Relaxed structures: Fm-3m Au(111) on Pm-3m YZn(111)

3 cells of Au(111) on 1 of YZn(111), with [11-2] along [10-1]; the film is strained by −0.2% and −0.2% in the plane and +0.3% along its normal. The learned potential PET-MAD placed the film on the substrate, for up to three pairs of terminations. DFT then relaxed up to 6 Å on each side of the interface, with the rest of the substrate held and the rest of the film rigid, and the same atoms of each slab alone.

The interface (15 Au, 6 Y and 6 Zn atoms), relaxed in r2SCAN+rVV10:
27
Lattice="5.0246 0 0 -2.5123 4.3514 0 0 0 38.4" pbc="T T F"
Zn 0 2.901 7.689
Y 2.513 1.448 8.343
Zn 2.51 4.349 9.263
Y -0.001 2.898 10.438
Zn 2.514 1.452 11.428
Y 0 0 12.453
Zn -0.008 2.904 13.436
Y 2.516 1.446 14.473
Zn -2.483 4.331 15.599
Y 0.005 2.893 16.433
Zn 2.457 1.473 17.469
Y -2.497 4.333 18.799
Au 0.099 2.831 19.267
Au 2.57 1.398 20.105
Au -1.397 3.689 21.364
Au 2.537 1.719 23.017
Au 0.018 0.472 23.502
Au 0.207 3.265 23.514
Au 1.802 0.407 25.81
Au -0.711 1.858 25.81
Au 1.802 3.308 25.81
Au 3.478 0.403 28.189
Au 0.966 1.853 28.189
Au -1.546 3.304 28.189
Au 0.13 0.403 30.625
Au 2.643 1.854 30.625
Au 0.13 3.304 30.625

The slab of Pm-3m YZn(111) alone (6 Y and 6 Zn atoms), relaxed in r2SCAN+rVV10:
12
Lattice="5.0246 0 0 -2.5123 4.3514 0 0 0 24" pbc="T T F"
Zn 0 2.901 6.59
Y 2.513 1.448 7.244
Zn 2.51 4.349 8.163
Y -0.001 2.898 9.339
Zn 2.514 1.452 10.329
Y 0 0 11.354
Zn 0.001 2.901 12.388
Y 2.517 1.45 13.375
Zn 0.005 0.001 14.418
Y 0 2.905 15.422
Zn 2.512 1.456 16.503
Y -0.003 0.007 17.409

The strained slab of Fm-3m Au(111) alone (15 Au atoms), relaxed in r2SCAN+rVV10:
15
Lattice="5.0246 0 0 -2.5123 4.3514 0 0 0 23.04" pbc="T T F"
Au 3.428 0.306 6.781
Au 0.916 1.757 6.781
Au -1.596 3.207 6.781
Au 0.095 0.325 9.178
Au 2.608 1.775 9.178
Au 0.095 3.225 9.178
Au 1.786 0.346 11.526
Au -0.726 1.796 11.526
Au 1.786 3.247 11.526
Au 3.463 0.341 13.905
Au 0.951 1.792 13.905
Au -1.562 3.242 13.905
Au 0.115 0.342 16.342
Au 2.627 1.792 16.342
Au 0.115 3.243 16.342

The interface (15 Au, 6 Y and 6 Zn atoms), relaxed in r2SCAN+rVV10:
27
Lattice="5.0246 0 0 -2.5123 4.3514 0 0 0 35.84" pbc="T T F"
Y 2.509 4.349 6.641
Zn -0.001 2.898 7.524
Y 2.515 1.448 8.574
Zn 0.002 0 9.6
Y -0.001 2.899 10.646
Zn 2.512 1.45 11.653
Y 0 0 12.663
Zn 0.012 2.898 13.713
Y 2.513 1.451 14.664
Zn 5.019 0.001 15.794
Y 0.003 2.899 16.949
Zn 2.518 1.459 17.55
Au -0.788 1.463 19.507
Au 1.663 2.967 19.496
Au -0.866 4.337 19.503
Au 3.347 0.005 21.936
Au 0.834 1.454 21.935
Au -1.678 2.909 21.93
Au 0 0.002 24.293
Au 2.512 1.452 24.293
Au 0 2.903 24.293
Au -0.836 1.448 26.672
Au 1.676 2.898 26.672
Au -0.836 4.349 26.672
Au 0.841 1.448 29.109
Au -1.672 2.899 29.109
Au 0.84 4.349 29.109

The slab of Pm-3m YZn(111) alone (6 Y and 6 Zn atoms), relaxed in r2SCAN+rVV10:
12
Lattice="5.0246 0 0 -2.5123 4.3514 0 0 0 24" pbc="T T F"
Y 2.509 4.349 6.598
Zn -0.001 2.898 7.481
Y 2.515 1.448 8.531
Zn 0.002 0 9.557
Y -0.001 2.899 10.604
Zn 2.512 1.45 11.61
Y -2.509 4.349 12.632
Zn -0.003 2.903 13.647
Y 2.511 1.451 14.643
Zn -0.001 0.001 15.89
Y -0.003 2.904 16.703
Zn 2.514 1.451 17.416
